Relaxed structures: P6/mmm YSi2(10-10) on P63/mmc BN(0001)

5 cells of YSi2(10-10) on 15 of BN(0001), with [2-423] along [7-5-20]; the film is strained by +1.6% and −0.9% in the plane and −0.4% along its normal. The learned potential PET-MAD placed the film on the substrate, for up to three pairs of terminations. DFT then relaxed up to 6 Å on each side of the interface, with the rest of the substrate held and the rest of the film rigid, and the same atoms of each slab alone.

The interface (90 B, 90 N, 40 Si and 20 Y atoms), relaxed in r2SCAN+rVV10:
240
Lattice="-2.5023 8.6682 0 -8.758 -2.1671 0 0 0 46.08" pbc="T T F"
N -7.49 -1.444 6.737
B -8.741 -0.722 6.738
B -6.239 -0.722 6.738
B -3.737 -0.722 6.738
N -8.741 0.723 6.737
N -6.239 0.723 6.737
N -3.737 0.723 6.737
N -1.235 0.723 6.737
B -7.49 1.445 6.738
B -4.988 1.445 6.738
B -2.486 1.445 6.738
N -9.993 2.89 6.737
N -7.49 2.89 6.737
N -4.988 2.89 6.737
N -2.486 2.89 6.737
B -8.741 3.612 6.738
B -6.239 3.612 6.738
B -3.737 3.612 6.738
B -1.234 3.612 6.738
N -8.741 5.057 6.737
N -6.239 5.057 6.737
N -3.737 5.057 6.737
B -9.992 5.779 6.738
B -7.49 5.779 6.738
B -4.988 5.779 6.738
B -2.486 5.779 6.738
N -7.49 7.224 6.737
N -4.988 7.224 6.737
N -2.486 7.224 6.737
B -3.737 7.946 6.738
B -7.516 -1.454 10.061
N -8.768 -0.732 10.06
N -6.265 -0.732 10.06
N -3.763 -0.732 10.06
B -8.768 0.713 10.061
B -6.265 0.713 10.061
B -3.763 0.713 10.061
B -1.261 0.713 10.061
N -7.517 1.436 10.06
N -5.014 1.436 10.06
N -2.512 1.436 10.06
B -10.019 2.88 10.061
B -7.516 2.88 10.061
B -5.014 2.88 10.061
B -2.512 2.88 10.061
N -8.768 3.603 10.06
N -6.265 3.603 10.06
N -3.763 3.603 10.06
N -1.261 3.603 10.06
B -8.768 5.047 10.061
B -6.265 5.047 10.061
B -3.763 5.047 10.061
N -10.019 5.77 10.06
N -7.517 5.77 10.06
N -5.014 5.77 10.06
N -2.512 5.77 10.06
B -7.516 7.214 10.061
B -5.014 7.214 10.061
B -2.512 7.214 10.061
N -3.763 7.937 10.06
N -7.507 -1.445 13.429
B -8.758 -0.722 13.429
B -6.256 -0.722 13.429
B -3.753 -0.722 13.429
N -8.758 0.722 13.429
N -6.256 0.722 13.429
N -3.753 0.722 13.429
N -1.251 0.722 13.429
B -7.507 1.445 13.429
B -5.005 1.445 13.429
B -2.502 1.445 13.429
N -10.009 2.889 13.429
N -7.507 2.889 13.429
N -5.005 2.889 13.429
N -2.502 2.889 13.429
B -8.758 3.612 13.429
B -6.256 3.612 13.429
B -3.753 3.612 13.429
B -1.251 3.612 13.429
N -8.758 5.056 13.429
N -6.256 5.056 13.429
N -3.753 5.056 13.429
B -10.009 5.779 13.429
B -7.507 5.779 13.429
B -5.005 5.779 13.429
B -2.502 5.779 13.429
N -7.507 7.223 13.429
N -5.005 7.223 13.429
N -2.502 7.223 13.429
B -3.753 7.946 13.429
B -7.507 -1.445 16.665
N -8.758 -0.722 16.665
N -6.256 -0.722 16.665
N -3.753 -0.722 16.665
B -8.758 0.722 16.665
B -6.256 0.722 16.665
B -3.753 0.722 16.665
B -1.251 0.722 16.665
N -7.507 1.445 16.665
N -5.005 1.445 16.665
N -2.502 1.445 16.665
B -10.009 2.889 16.665
B -7.507 2.889 16.665
B -5.005 2.889 16.665
B -2.502 2.889 16.665
N -8.758 3.612 16.665
N -6.256 3.612 16.665
N -3.753 3.612 16.665
N -1.251 3.612 16.665
B -8.758 5.056 16.665
B -6.256 5.056 16.665
B -3.753 5.056 16.665
N -10.009 5.779 16.665
N -7.507 5.779 16.665
N -5.005 5.779 16.665
N -2.502 5.779 16.665
B -7.507 7.223 16.665
B -5.005 7.223 16.665
B -2.502 7.223 16.665
N -3.753 7.946 16.665
N -7.513 -1.451 19.989
B -8.764 -0.729 19.991
B -6.262 -0.728 19.991
B -3.76 -0.729 19.989
N -8.764 0.716 19.991
N -6.262 0.716 19.991
N -3.76 0.716 19.99
N -1.258 0.716 19.991
B -7.513 1.438 19.991
B -5.011 1.438 19.991
B -2.509 1.438 19.991
N -10.016 2.883 19.991
N -7.513 2.883 19.991
N -5.011 2.883 19.991
N -2.509 2.883 19.991
B -8.765 3.606 19.991
B -6.262 3.606 19.991
B -3.76 3.606 19.991
B -1.258 3.605 19.992
N -8.765 5.05 19.99
N -6.263 5.05 19.989
N -3.76 5.05 19.99
B -10.016 5.773 19.99
B -7.514 5.773 19.99
B -5.011 5.773 19.99
B -2.509 5.773 19.99
N -7.514 7.217 19.99
N -5.011 7.217 19.989
N -2.509 7.217 19.989
B -3.76 7.939 19.99
B -7.532 -1.461 23.304
N -8.783 -0.738 23.305
N -6.281 -0.737 23.296
N -3.779 -0.738 23.307
B -8.783 0.707 23.31
B -6.28 0.706 23.307
B -3.778 0.707 23.303
B -1.276 0.707 23.295
N -7.531 1.43 23.329
N -5.03 1.43 23.293
N -2.527 1.43 23.301
B -10.034 2.875 23.298
B -7.532 2.875 23.309
B -5.03 2.874 23.305
B -2.527 2.874 23.306
N -8.783 3.597 23.301
N -6.28 3.597 23.291
N -3.778 3.597 23.324
N -1.276 3.596 23.287
B -8.782 5.042 23.303
B -6.28 5.042 23.295
B -3.778 5.042 23.307
N -10.034 5.763 23.302
N -7.531 5.764 23.298
N -5.029 5.764 23.292
N -2.527 5.764 23.299
B -7.532 7.208 23.3
B -5.029 7.208 23.294
B -2.527 7.208 23.295
N -3.778 7.932 23.282
Si -4.161 1.275 26.647
Si -1.154 3.877 26.649
Si -6.907 4.311 26.648
Si -3.904 6.915 26.649
Si -7.157 -1.322 26.651
Y -1.277 1.063 27.749
Y -7.035 1.495 27.743
Y -4.028 4.094 27.739
Y -9.785 4.529 27.741
Y -6.781 7.129 27.745
Si -7.156 -1.322 28.908
Si -4.154 1.278 28.905
Si -1.151 3.88 28.907
Si -6.906 4.312 28.905
Si -3.904 6.911 28.905
Si -2.779 -0.239 30.084
Si -8.534 0.195 30.084
Si -5.531 2.795 30.083
Si -2.529 5.395 30.083
Si -8.284 5.827 30.084
Y -5.656 -0.023 31.274
Y -2.654 2.578 31.274
Y -8.409 3.011 31.275
Y -5.406 5.611 31.274
Y -2.404 8.212 31.275
Si -2.779 -0.239 32.382
Si -8.534 0.194 32.382
Si -5.531 2.795 32.382
Si -2.528 5.395 32.382
Si -8.284 5.828 32.382
Si -7.158 -1.323 33.542
Si -4.156 1.277 33.542
Si -1.153 3.878 33.542
Si -6.908 4.311 33.542
Si -3.905 6.912 33.542
Y -1.278 1.061 34.658
Y -7.034 1.495 34.658
Y -4.031 4.095 34.658
Y -9.786 4.528 34.658
Y -6.783 7.129 34.658
Si -7.157 -1.322 35.86
Si -4.154 1.278 35.86
Si -1.151 3.879 35.86
Si -6.906 4.312 35.86
Si -3.904 6.913 35.86
Si -2.771 -0.234 37.047
Si -8.526 0.2 37.047
Si -5.524 2.8 37.047
Si -2.521 5.401 37.047
Si -8.276 5.834 37.047
Y -5.658 -0.015 38.246
Y -2.655 2.586 38.246
Y -8.41 3.019 38.246
Y -5.407 5.619 38.246
Y -2.405 8.22 38.246
Si -2.785 -0.231 39.323
Si -8.541 0.202 39.323
Si -5.538 2.803 39.323
Si -2.535 5.403 39.323
Si -8.291 5.837 39.323

The strained slab of P6/mmm YSi2(10-10) alone (40 Si and 20 Y atoms), relaxed in r2SCAN+rVV10:
60
Lattice="-2.5023 8.6682 0 -8.758 -2.1671 0 0 0 25.92" pbc="T T F"
Si -7.16 -1.322 6.646
Si -4.158 1.278 6.646
Si -1.155 3.878 6.646
Si -6.91 4.312 6.646
Si -3.907 6.912 6.646
Y -1.28 1.061 7.758
Y -7.035 1.495 7.758
Y -4.032 4.095 7.758
Y -9.787 4.529 7.758
Y -6.785 7.129 7.758
Si -7.159 -1.322 8.902
Si -4.157 1.279 8.902
Si -1.154 3.879 8.902
Si -6.909 4.312 8.902
Si -3.906 6.913 8.902
Si -2.782 -0.24 10.084
Si -8.537 0.194 10.084
Si -5.534 2.794 10.084
Si -2.532 5.395 10.084
Si -8.287 5.828 10.084
Y -5.659 -0.023 11.273
Y -2.656 2.577 11.273
Y -8.412 3.011 11.273
Y -5.409 5.611 11.273
Y -2.406 8.212 11.273
Si -2.781 -0.24 12.381
Si -8.536 0.194 12.381
Si -5.533 2.794 12.381
Si -2.53 5.395 12.381
Si -8.286 5.828 12.381
Si -7.161 -1.323 13.541
Si -4.158 1.277 13.541
Si -1.155 3.877 13.541
Si -6.91 4.311 13.541
Si -3.908 6.911 13.541
Y -1.28 1.061 14.657
Y -7.036 1.494 14.657
Y -4.033 4.095 14.657
Y -9.788 4.528 14.657
Y -6.785 7.128 14.657
Si -7.159 -1.323 15.859
Si -4.156 1.278 15.859
Si -1.153 3.878 15.859
Si -6.909 4.312 15.859
Si -3.906 6.912 15.859
Si -2.773 -0.234 17.046
Si -8.529 0.2 17.046
Si -5.526 2.8 17.046
Si -2.523 5.4 17.046
Si -8.278 5.834 17.046
Y -5.66 -0.015 18.245
Y -2.657 2.585 18.245
Y -8.412 3.018 18.245
Y -5.41 5.619 18.245
Y -2.407 8.219 18.245
Si -2.788 -0.231 19.322
Si -8.543 0.202 19.322
Si -5.54 2.802 19.322
Si -2.537 5.403 19.322
Si -8.293 5.836 19.322
